Relaxed structures: I4/mcm CoSn2(101) on Im-3m Mo(100)

3 cells of CoSn2(101) on 8 of Mo(100), with [010] along [001]; the film is strained by +1.2% and +0.1% in the plane and −0.5% along its normal. The learned potential PET-MAD placed the film on the substrate, for up to three pairs of terminations. DFT then relaxed up to 6 Å on each side of the interface, with the rest of the substrate held and the rest of the film rigid, and the same atoms of each slab alone.

The interface (18 Co, 64 Mo and 36 Sn atoms), relaxed in r2SCAN+rVV10:
118
Lattice="-6.2976 0 0 -3.1488 -12.5953 0 0 0 38.4" pbc="T T F"
Mo -7.862 -11.016 7.538
Mo -4.713 -11.016 7.538
Mo -7.862 -7.867 7.538
Mo -4.713 -7.867 7.538
Mo -4.714 -4.718 7.538
Mo -1.565 -4.718 7.538
Mo -4.713 -1.569 7.538
Mo -1.565 -1.569 7.538
Mo -6.295 -9.446 8.891
Mo -3.146 -9.446 8.891
Mo -6.295 -6.297 8.891
Mo -3.146 -6.297 8.891
Mo -6.295 -3.149 8.891
Mo -3.146 -3.149 8.891
Mo -6.295 0 8.891
Mo -3.146 0 8.891
Mo -7.87 -11.02 10.551
Mo -4.721 -11.02 10.551
Mo -7.87 -7.871 10.551
Mo -4.721 -7.871 10.551
Mo -4.721 -4.722 10.551
Mo -1.572 -4.722 10.551
Mo -4.721 -1.573 10.551
Mo -1.572 -1.573 10.551
Mo -6.298 -9.446 12.084
Mo -3.149 -9.446 12.084
Mo -6.298 -6.298 12.084
Mo -3.149 -6.298 12.084
Mo -6.298 -3.149 12.084
Mo -3.149 -3.149 12.084
Mo -3.149 0 12.084
Mo 0 0 12.084
Mo -7.872 -11.006 13.713
Mo -4.726 -11.009 13.699
Mo -7.868 -7.873 13.725
Mo -4.723 -7.875 13.723
Mo -4.711 -4.731 13.695
Mo -1.561 -4.733 13.686
Mo -4.716 -1.565 13.672
Mo -1.568 -1.571 13.673
Mo -9.442 -12.58 15.194
Mo -6.291 -12.58 15.201
Mo -6.296 -9.436 15.238
Mo -6.285 -6.305 15.235
Mo -3.128 -6.302 15.216
Mo -3.139 -3.151 15.193
Mo -6.278 -3.147 15.178
Mo -3.15 -9.438 15.258
Mo -4.747 -11.002 16.832
Mo -4.675 -4.705 16.826
Mo -1.53 -4.714 16.808
Mo -4.706 -1.585 16.762
Mo -1.557 -1.557 16.761
Mo -7.891 -11.03 16.873
Mo -7.874 -7.865 16.905
Mo -4.735 -7.866 16.894
Mo -6.274 -3.082 18.193
Mo -6.31 -9.485 18.342
Mo -3.124 -6.225 18.28
Mo -2.955 -3.109 18.281
Mo -3.229 -0.157 18.265
Mo -6.3 -0.028 18.262
Mo -3.21 -9.447 18.39
Mo -6.226 -6.146 18.368
Co -4.906 -1.446 19.688
Sn -4.732 -11.491 20.066
Sn -7.797 -7.779 20.088
Sn -4.686 -4.188 20.101
Sn -7.839 -11.188 20.287
Sn -4.484 -7.283 20.434
Co -2.413 -5.332 20.529
Sn -1.327 -2.755 20.615
Co -5.766 -9.376 20.73
Sn -3.535 -1.189 21.91
Sn -6.72 -5.346 22.109
Sn -3.529 -9.613 22.163
Co -5.631 -2.855 22.385
Co -5.631 -11.376 22.513
Co -2.575 -7.127 22.459
Sn -3.535 -4.618 22.803
Sn -0.479 -0.458 22.756
Sn -6.782 -8.807 22.911
Sn -7.751 -11.463 24.117
Sn -4.62 -7.199 24.148
Sn -1.44 -2.993 24.15
Co -2.517 -8.923 24.517
Co -5.652 -4.693 24.457
Co -2.519 -0.529 24.517
Sn -4.605 -10.637 24.85
Sn -7.757 -6.407 24.834
Sn -4.588 -2.197 24.762
Sn -6.725 -9.017 26.204
Sn -3.576 -4.819 26.204
Sn -0.427 -0.62 26.204
Co -8.819 -10.684 26.506
Co -5.67 -6.485 26.506
Co -2.521 -2.287 26.506
Sn -6.709 -12.389 26.907
Sn -3.56 -8.19 26.907
Sn -6.709 -3.992 26.907
Sn -4.59 -10.785 28.186
Sn -7.739 -6.586 28.186
Sn -4.59 -2.388 28.186
Co -8.826 -12.463 28.492
Co -5.677 -8.264 28.492
Co -2.528 -4.066 28.492
Sn -7.837 -10.015 28.964
Sn -4.688 -5.817 28.964
Sn -1.539 -1.619 28.964
Sn -6.913 -12.501 30.449
Co -5.614 -10.107 30.373
Sn -3.764 -8.303 30.449
Co -2.465 -5.908 30.373
Sn -6.913 -4.104 30.449
Co -5.614 -1.71 30.373
Sn -3.855 -12.047 30.936
Sn -7.004 -7.849 30.936
Sn -3.855 -3.651 30.936

The strained slab of I4/mcm CoSn2(101) alone (18 Co and 36 Sn atoms), relaxed in r2SCAN+rVV10:
54
Lattice="-6.2976 0 0 -3.1488 -12.5953 0 0 0 24" pbc="T T F"
Sn -4.31 -11.73 6.561
Sn -7.459 -7.531 6.56
Sn -4.31 -3.333 6.561
Sn -7.526 -11.241 7.054
Co -5.65 -9.448 7.089
Sn -4.377 -7.042 7.054
Co -2.502 -5.249 7.089
Sn -1.228 -2.844 7.054
Co -5.65 -1.051 7.089
Sn -3.45 -9.552 8.498
Sn -6.599 -5.353 8.498
Sn -3.45 -1.155 8.498
Co -5.604 -11.313 9.003
Co -2.455 -7.115 9.003
Co -5.604 -2.916 9.003
Sn -6.676 -8.803 9.289
Sn -3.527 -4.605 9.289
Sn -0.378 -0.406 9.289
Sn -7.708 -11.402 10.614
Sn -4.559 -7.204 10.614
Sn -1.41 -3.005 10.614
Co -2.451 -8.898 10.971
Co -5.6 -4.7 10.971
Co -2.451 -0.501 10.971
Sn -4.529 -10.579 11.283
Sn -7.678 -6.38 11.283
Sn -4.529 -2.182 11.283
Sn -6.661 -8.993 12.681
Sn -3.512 -4.794 12.681
Sn -0.363 -0.596 12.681
Co -8.754 -10.659 12.983
Co -5.606 -6.461 12.983
Co -2.457 -2.262 12.983
Sn -6.645 -12.364 13.384
Sn -3.496 -8.165 13.384
Sn -6.645 -3.967 13.384
Sn -4.526 -10.76 14.664
Sn -7.675 -6.561 14.664
Sn -4.526 -2.363 14.664
Co -8.762 -12.438 14.969
Co -5.613 -8.24 14.969
Co -2.464 -4.041 14.969
Sn -7.773 -9.991 15.441
Sn -4.624 -5.792 15.441
Sn -1.475 -1.594 15.441
Sn -6.849 -12.476 16.926
Co -5.55 -10.082 16.851
Sn -3.7 -8.278 16.926
Co -2.401 -5.883 16.851
Sn -6.849 -4.079 16.926
Co -5.55 -1.685 16.851
Sn -3.791 -12.023 17.413
Sn -6.94 -7.824 17.413
Sn -3.791 -3.626 17.413
